Relaxed crystal structures

Ca3MgO4 (Cmmm), relaxed in PBE0:
{"group": "Cmmm", "cell": {"a": 6.602, "b": 9.329, "c": 3.302}, "sites": [["Ca", "2a", 0, 0, 0], ["Ca", "4f", 0.25, 0.25, 0.5], ["Mg", "2b", 0.5, 0, 0], ["O", "4h", 0.2639, 0, 0.5], ["O", "4i", 0, 0.2577, 0]]}

Ca24CuMg7O32 (Fmmm), relaxed in PBE0:
{"group": "Fmmm", "cell": {"a": 13.166, "b": 18.807, "c": 13.143}, "sites": [["Cu", "4a", 0, 0, 0], ["Mg", "4b", 0, 0, 0.5], ["Mg", "8i", 0, 0, 0.2478], ["Mg", "8e", 0.25, 0.25, 0], ["Mg", "8f", 0.25, 0.25, 0.25], ["Ca", "8g", 0.2484, 0, 0], ["Ca", "8d", 0.25, 0, 0.25], ["Ca", "8h", 0, 0.2532, 0], ["Ca", "8c", 0, 0.25, 0.25], ["Ca", "32p", 0.1238, 0.1261, 0.1236], ["Ca", "32p", 0.1254, 0.1243, 0.3745], ["O", "16n", 0.1128, 0, 0.1207], ["O", "16n", 0.1191, 0, 0.3735], ["O", "32p", 0.1335, 0.251, 0.126], ["O", "8h", 0, 0.1336, 0], ["O", "8h", 0, 0.3813, 0], ["O", "16m", 0, 0.1213, 0.2496], ["O", "16o", 0.2498, 0.1277, 0], ["O", "16k", 0.25, 0.1264, 0.25]]}

Ca24Mg7PtO32 (Fmmm), relaxed in PBE0:
{"group": "Fmmm", "cell": {"a": 13.114, "b": 19.098, "c": 13.079}, "sites": [["Pt", "4a", 0, 0, 0], ["Mg", "4b", 0, 0, 0.5], ["Mg", "8i", 0, 0, 0.2513], ["Mg", "8e", 0.25, 0.25, 0], ["Mg", "8f", 0.25, 0.25, 0.25], ["Ca", "8g", 0.2482, 0, 0], ["Ca", "8d", 0.25, 0, 0.25], ["Ca", "8h", 0, 0.2588, 0], ["Ca", "8c", 0, 0.25, 0.25], ["Ca", "32p", 0.1221, 0.1275, 0.122], ["Ca", "32p", 0.1262, 0.1236, 0.3738], ["O", "16n", 0.1102, 0, 0.1208], ["O", "16n", 0.1187, 0, 0.3724], ["O", "32p", 0.1355, 0.2525, 0.1268], ["O", "8h", 0, 0.1475, 0], ["O", "8h", 0, 0.3841, 0], ["O", "16m", 0, 0.122, 0.2496], ["O", "16o", 0.249, 0.1253, 0], ["O", "16k", 0.25, 0.1239, 0.25]]}

Ca24Mg7PtO32 (Fmmm), relaxed in r2SCAN:
{"group": "Fmmm", "cell": {"a": 13.116, "b": 19.077, "c": 13.086}, "sites": [["Pt", "4a", 0, 0, 0], ["Mg", "4b", 0, 0, 0.5], ["Mg", "8i", 0, 0, 0.252], ["Mg", "8e", 0.25, 0.25, 0], ["Mg", "8f", 0.25, 0.25, 0.25], ["Ca", "8g", 0.2483, 0, 0], ["Ca", "8d", 0.25, 0, 0.25], ["Ca", "8h", 0, 0.2591, 0], ["Ca", "8c", 0, 0.25, 0.25], ["Ca", "32p", 0.1219, 0.1275, 0.122], ["Ca", "32p", 0.1262, 0.1237, 0.3739], ["O", "16n", 0.1106, 0, 0.1218], ["O", "16n", 0.1186, 0, 0.3726], ["O", "32p", 0.1355, 0.2524, 0.1268], ["O", "8h", 0, 0.1477, 0], ["O", "8h", 0, 0.3845, 0], ["O", "16m", 0, 0.1218, 0.2497], ["O", "16o", 0.249, 0.1254, 0], ["O", "16k", 0.25, 0.1242, 0.25]]}

Ca24Mg7PtO32 (C2/m), relaxed in PBE0:
{"group": "I2/m", "cell": {"a": 9.278, "b": 9.249, "c": 19.104, "beta": 89.58}, "sites": [["Pt", "2a", 0, 0, 0], ["Mg", "2c", 0, 0, 0.5], ["Mg", "4i", 0.2448, 0, 0.1354], ["Mg", "4i", 0.5015, 0, 0.2497], ["Mg", "4i", 0.7425, 0, 0.3765], ["Ca", "2d", 0.5, 0, 0], ["Ca", "2b", 0, 0.5, 0], ["Ca", "4i", 0.759, 0, 0.1273], ["Ca", "4i", 0.9974, 0, 0.2596], ["Ca", "4i", 0.2532, 0, 0.3762], ["Ca", "4e", 0.25, 0.25, 0.25], ["Ca", "4f", 0.75, 0.25, 0.25], ["Ca", "8j", 0.2494, 0.2483, 0.0001], ["Ca", "8j", 0.0017, 0.2432, 0.1273], ["Ca", "8j", 0.501, 0.2475, 0.1239], ["O", "4i", 0.2309, 0, -0.0007], ["O", "4i", 0.2468, 0, 0.5021], ["O", "4i", 0.0151, 0, 0.1472], ["O", "4i", 0.4951, 0, 0.1256], ["O", "4i", 0.264, 0, 0.251], ["O", "4i", 0.7399, 0, 0.2561], ["O", "4i", 0.994, 0, 0.3837], ["O", "4i", 0.5078, 0, 0.3762], ["O", "4g", 0, 0.2314, 0], ["O", "4h", 0.5, 0.2537, 0], ["O", "8j", 0.2502, 0.2387, 0.1252], ["O", "8j", 0.7522, 0.2577, 0.1244], ["O", "8j", -0.0005, 0.2631, 0.2525]]}

Ca24Mg7PtO32 (C2/m), relaxed in PBE0:
{"group": "C2/m", "cell": {"a": 11.586, "b": 13.081, "c": 10.933, "beta": 98.53}, "sites": [["Pt", "2a", 0, 0, 0], ["Mg", "2b", 0, 0.5, 0], ["Mg", "4g", 0, 0.2537, 0], ["Mg", "4i", 0.7452, 0, 0.4949], ["Mg", "4f", 0.25, 0.25, 0.5], ["Ca", "4i", 0.123, 0, 0.7519], ["Ca", "4i", 0.3882, 0, 0.2585], ["Ca", "8j", 0.1232, 0.2498, 0.75], ["Ca", "8j", 0.2516, 0.1223, 0.0056], ["Ca", "8j", 0.1312, 0.1219, 0.2496], ["Ca", "8j", 0.1286, 0.3736, 0.2497], ["Ca", "4h", 0, 0.124, 0.5], ["Ca", "4h", 0, 0.3721, 0.5], ["O", "8j", 0.0543, 0.1212, 0.8904], ["O", "8j", 0.0531, 0.3722, 0.8831], ["O", "8j", 0.1896, 0.1244, 0.6187], ["O", "8j", 0.189, 0.3711, 0.6128], ["O", "4i", 0.2219, 0, 0.1475], ["O", "8j", 0.188, 0.2506, 0.1229], ["O", "4i", 0.6863, 0, 0.1226], ["O", "4i", 0.5745, 0, 0.3828], ["O", "8j", 0.5652, 0.2514, 0.3745], ["O", "4i", 0.064, 0, 0.3743]]}

Ca24Mg7PdO32 (C2/m), relaxed in PBE0:
{"group": "C2/m", "cell": {"a": 11.55, "b": 13.106, "c": 10.937, "beta": 98.89}, "sites": [["Pd", "2a", 0, 0, 0], ["Mg", "2b", 0, 0.5, 0], ["Mg", "4g", 0, 0.2526, 0], ["Mg", "4i", 0.7466, 0, 0.496], ["Mg", "4f", 0.25, 0.25, 0.5], ["Ca", "4i", 0.1234, 0, 0.7516], ["Ca", "4i", 0.3854, 0, 0.2568], ["Ca", "8j", 0.1236, 0.2498, 0.75], ["Ca", "8j", 0.2516, 0.1229, 0.0046], ["Ca", "8j", 0.1301, 0.1226, 0.2498], ["Ca", "8j", 0.1278, 0.3739, 0.2497], ["Ca", "4h", 0, 0.1242, 0.5], ["Ca", "4h", 0, 0.3728, 0.5], ["O", "8j", 0.0554, 0.1214, 0.8884], ["O", "8j", 0.0542, 0.3724, 0.8829], ["O", "8j", 0.1897, 0.1246, 0.6188], ["O", "8j", 0.1894, 0.3716, 0.6138], ["O", "4i", 0.2157, 0, 0.1435], ["O", "8j", 0.1864, 0.2504, 0.1224], ["O", "4i", 0.685, 0, 0.1222], ["O", "4i", 0.5735, 0, 0.3821], ["O", "8j", 0.5659, 0.2512, 0.3754], ["O", "4i", 0.0656, 0, 0.3758]]}

Ca24Mg7PtO32 (C2/m), relaxed in PBE0:
{"group": "C2/m", "cell": {"a": 11.439, "b": 13.248, "c": 10.946, "beta": 99.96}, "sites": [["Pt", "2a", 0, 0, 0], ["Mg", "2b", 0, 0.5, 0], ["Mg", "4g", 0, 0.2535, 0], ["Mg", "4i", 0.7498, 0, 0.4997], ["Mg", "4f", 0.25, 0.25, 0.5], ["Ca", "4i", 0.1242, 0, 0.7511], ["Ca", "4i", 0.3774, 0, 0.2512], ["Ca", "8j", 0.1254, 0.2513, 0.7487], ["Ca", "8j", 0.2496, 0.1251, 0.0003], ["Ca", "8j", 0.1249, 0.1251, 0.2497], ["Ca", "8j", 0.1259, 0.375, 0.2501], ["Ca", "4h", 0, 0.1249, 0.5], ["Ca", "4h", 0, 0.3749, 0.5], ["O", "8j", 0.0607, 0.1321, 0.8785], ["O", "8j", 0.0582, 0.3759, 0.8824], ["O", "8j", 0.1904, 0.1247, 0.6183], ["O", "8j", 0.191, 0.3749, 0.6175], ["O", "4i", 0.1914, 0, 0.1278], ["O", "8j", 0.1816, 0.25, 0.1211], ["O", "4i", 0.684, 0, 0.1217], ["O", "4i", 0.5692, 0, 0.3794], ["O", "8j", 0.5689, 0.2498, 0.3793], ["O", "4i", 0.0675, 0, 0.3776]]}

Ca24Mg7AuO32 (C2/m), relaxed in PBE0:
{"group": "C2/m", "cell": {"a": 11.531, "b": 13.17, "c": 10.952, "beta": 99.2}, "sites": [["Au", "2a", 0, 0, 0], ["Mg", "2b", 0, 0.5, 0], ["Mg", "4g", 0, 0.2547, 0], ["Mg", "4i", 0.7469, 0, 0.4972], ["Mg", "4f", 0.25, 0.25, 0.5], ["Ca", "4i", 0.1243, 0, 0.7501], ["Ca", "4i", 0.3837, 0, 0.2552], ["Ca", "8j", 0.1241, 0.2507, 0.7492], ["Ca", "8j", 0.2517, 0.1238, 0.0034], ["Ca", "8j", 0.129, 0.1235, 0.2506], ["Ca", "8j", 0.1274, 0.3742, 0.25], ["Ca", "4h", 0, 0.1245, 0.5], ["Ca", "4h", 0, 0.3735, 0.5], ["O", "8j", 0.0585, 0.1284, 0.8823], ["O", "8j", 0.055, 0.3741, 0.883], ["O", "8j", 0.1899, 0.1247, 0.6184], ["O", "8j", 0.1898, 0.3727, 0.6145], ["O", "4i", 0.2111, 0, 0.1407], ["O", "8j", 0.1845, 0.2501, 0.1219], ["O", "4i", 0.6856, 0, 0.1225], ["O", "4i", 0.5726, 0, 0.3815], ["O", "8j", 0.5671, 0.2506, 0.377], ["O", "4i", 0.0657, 0, 0.3761]]}

Ca18Mg5PtO24 (P-1), relaxed in PBE0:
{"group": "P-1", "cell": {"a": 7.325, "b": 8.9, "c": 9.817, "alpha": 77.14, "beta": 98.25, "gamma": 90.82}, "sites": [["Pt", "1a", 0, 0, 0], ["Mg", "2i", 0.1514, 0.3623, 0.8218], ["Mg", "2i", 0.3266, 0.6728, 0.6644], ["Mg", "1f", 0.5, 0, 0.5], ["Ca", "2i", 0.7374, 0.5188, 0.7425], ["Ca", "2i", 0.0839, 0.1628, 0.4186], ["Ca", "2i", 0.589, 0.1762, 0.9129], ["Ca", "2i", 0.918, 0.3307, 0.0751], ["Ca", "2i", 0.7497, -0.0026, 0.2481], ["Ca", "2i", 0.5822, 0.6664, 0.4147], ["Ca", "2i", 0.3348, 0.1616, 0.1641], ["Ca", "2i", 0.1661, 0.8252, 0.3295], ["Ca", "1e", 0.5, 0.5, 0], ["Ca", "1g", 0, 0.5, 0.5], ["O", "2i", 0.8673, 0.3007, 0.8496], ["O", "2i", 0.2745, 0.0653, 0.9662], ["O", "2i", 0.0529, 0.594, 0.7063], ["O", "2i", 0.2164, 0.9161, 0.5415], ["O", "2i", 0.4378, 0.4247, 0.7887], ["O", "2i", 0.6108, 0.7644, 0.6201], ["O", "2i", 0.0396, 0.0751, 0.1938], ["O", "2i", 0.208, 0.4073, 0.0302], ["O", "2i", 0.874, 0.7448, 0.3672], ["O", "2i", 0.3729, 0.7491, 0.8687], ["O", "2i", 0.7041, 0.4161, 0.5284], ["O", "2i", 0.5401, 0.0835, 0.704]]}

Ca18Mg5PtO24 (P1), relaxed in PBE0:
{"group": "P1", "cell": {"a": 7.469, "b": 8.797, "c": 9.874, "alpha": 76.05, "beta": 98.62, "gamma": 90.23}, "sites": [["Pt", "1a", 0, 0.0035, 0.0039], ["Ca", "1a", 0.1556, 0.329, 0.8382], ["Ca", "1a", 0.8449, 0.6721, 0.1627], ["Ca", "1a", 0.3308, 0.6657, 0.6702], ["Ca", "1a", 0.6652, 0.3382, 0.3285], ["Ca", "1a", 0.504, -0.0023, 0.502], ["Mg", "1a", 0.7641, 0.5276, 0.7459], ["Mg", "1a", 0.2417, 0.4821, 0.2508], ["Ca", "1a", 0.082, 0.1622, 0.4183], ["Mg", "1a", 0.9139, 0.827, 0.5662], ["Mg", "1a", 0.6135, 0.1952, 0.9045], ["Mg", "1a", 0.3867, 0.81, 0.0938], ["Ca", "1a", 0.9147, 0.3347, 0.0733], ["Ca", "1a", 0.0836, 0.6734, 0.9227], ["Ca", "1a", 0.7461, 0, 0.2407], ["Ca", "1a", 0.2499, 0.0004, 0.7596], ["Ca", "1a", 0.5813, 0.6643, 0.4135], ["Ca", "1a", 0.4202, 0.3372, 0.5871], ["Ca", "1a", 0.3341, 0.1611, 0.1602], ["Ca", "1a", 0.6696, 0.8433, 0.8385], ["Ca", "1a", 0.1681, 0.8252, 0.3274], ["Ca", "1a", 0.8333, 0.1732, 0.6736], ["Ca", "1a", 0.5, 0.5024, -0.001], ["Ca", "1a", 0, 0.501, 0.5], ["O", "1a", 0.8384, 0.3088, 0.8461], ["O", "1a", 0.1612, 0.6986, 0.1505], ["O", "1a", 0.2665, 0.0547, 0.9741], ["O", "1a", 0.7324, 0.949, 0.0274], ["O", "1a", 0.0248, 0.6067, 0.701], ["O", "1a", 0.9656, 0.413, 0.2894], ["O", "1a", 0.1998, 0.9119, 0.5445], ["O", "1a", 0.7955, 0.0678, 0.4652], ["O", "1a", 0.4475, 0.4105, 0.7976], ["O", "1a", 0.5488, 0.5924, 0.2024], ["O", "1a", 0.6422, 0.7485, 0.6285], ["O", "1a", 0.3718, 0.2563, 0.3684], ["O", "1a", 0.0388, 0.0772, 0.1956], ["O", "1a", 0.9628, 0.9304, 0.8154], ["O", "1a", 0.2094, 0.4121, 0.0482], ["O", "1a", 0.7909, 0.5928, 0.9506], ["O", "1a", 0.8774, 0.7552, 0.3785], ["O", "1a", 0.1235, 0.2498, 0.6275], ["O", "1a", 0.3779, 0.756, 0.8894], ["O", "1a", 0.6237, 0.2474, 0.1102], ["O", "1a", 0.7085, 0.422, 0.5362], ["O", "1a", 0.2928, 0.5785, 0.4613], ["O", "1a", 0.5428, 0.0919, 0.7194], ["O", "1a", 0.4559, 0.9102, 0.281]]}
